Relaxed structures from a DFT study of gaseous Ir(C5Me5)(cod); name: (1,5-cyclooctadiene)(pentamethylcyclopentadienyl)iridium

They can include metastable forms and fragments. An ion may have rearranged or come apart. Learned potentials proposed many of the starting structures.

The neutral form of Ir(C5Me5)(cod) (18 C, 27 H and 1 Ir atoms, singlet), relaxed in ωB97X-D3(BJ):
46
pbc="F F F"
Ir 0.025 -0.045 0.105
C -2.716 -0.751 -1.651
C -1.391 -0.046 -1.618
C -0.133 -0.583 -2.049
C 0.108 -1.937 -2.649
C 0.859 0.453 -1.854
C 2.309 0.37 -2.236
C 0.191 1.647 -1.384
C 0.843 2.978 -1.156
C -1.189 1.331 -1.224
C -2.268 2.272 -0.775
H -3.269 -0.516 -2.577
H -2.587 -1.841 -1.601
H -3.347 -0.453 -0.801
H -0.631 -2.667 -2.289
H 0.044 -1.904 -3.751
H 1.104 -2.317 -2.38
H 2.477 0.791 -3.241
H 2.658 -0.672 -2.247
H 2.94 0.926 -1.527
H 1.866 2.858 -0.773
H 0.282 3.576 -0.424
H 0.901 3.557 -2.094
H -2.722 2.788 -1.639
H -3.072 1.737 -0.249
H -1.873 3.036 -0.091
C -0.309 0.767 3.018
C 1.191 0.452 2.917
C 1.605 0.214 1.462
C 1.649 -1.107 0.88
C 1.254 -2.373 1.625
C -0.133 -2.239 2.27
C -1.003 -1.243 1.498
C -1.092 0.147 1.87
H -0.724 0.458 3.997
H -0.45 1.858 2.954
H 1.777 1.286 3.334
H 1.453 -0.427 3.528
H 2.348 0.927 1.082
H 2.429 -1.273 0.126
H 2.022 -2.655 2.37
H 1.226 -3.189 0.884
H -0.052 -1.925 3.323
H -0.633 -3.22 2.293
H -1.907 -1.679 1.057
H -2.06 0.633 1.688

The cation of Ir(C5Me5)(cod) (18 C, 27 H and 1 Ir atoms, charge +1, doublet), relaxed in ωB97X-D3(BJ):
46
pbc="F F F"
Ir 0.032 -0.28 0.011
C -2.779 -0.652 -1.694
C -1.416 -0.03 -1.61
C -0.196 -0.57 -2.169
C -0.058 -1.884 -2.869
C 0.867 0.368 -1.904
C 2.296 0.238 -2.34
C 0.284 1.53 -1.272
C 0.996 2.8 -0.928
C -1.119 1.289 -1.102
C -2.106 2.271 -0.555
H -3.299 -0.319 -2.606
H -2.716 -1.748 -1.724
H -3.402 -0.373 -0.833
H -0.79 -2.616 -2.501
H -0.232 -1.749 -3.95
H 0.948 -2.306 -2.742
H 2.443 0.719 -3.32
H 2.592 -0.816 -2.436
H 2.98 0.718 -1.626
H 2.075 2.64 -0.801
H 0.6 3.249 -0.006
H 0.865 3.531 -1.742
H -2.389 2.986 -1.345
H -3.025 1.78 -0.211
H -1.683 2.849 0.28
C -0.54 0.848 2.774
C 0.984 0.648 2.82
C 1.571 0.291 1.46
C 1.795 -1.028 1.013
C 1.432 -2.279 1.789
C 0.028 -2.222 2.421
C -0.959 -1.421 1.582
C -1.235 -0.053 1.774
H -0.986 0.704 3.774
H -0.762 1.888 2.489
H 1.458 1.573 3.177
H 1.258 -0.129 3.548
H 2.177 1.073 0.991
H 2.576 -1.163 0.256
H 2.198 -2.474 2.56
H 1.481 -3.127 1.089
H 0.067 -1.808 3.438
H -0.358 -3.246 2.529
H -1.739 -2.002 1.076
H -2.214 0.303 1.439
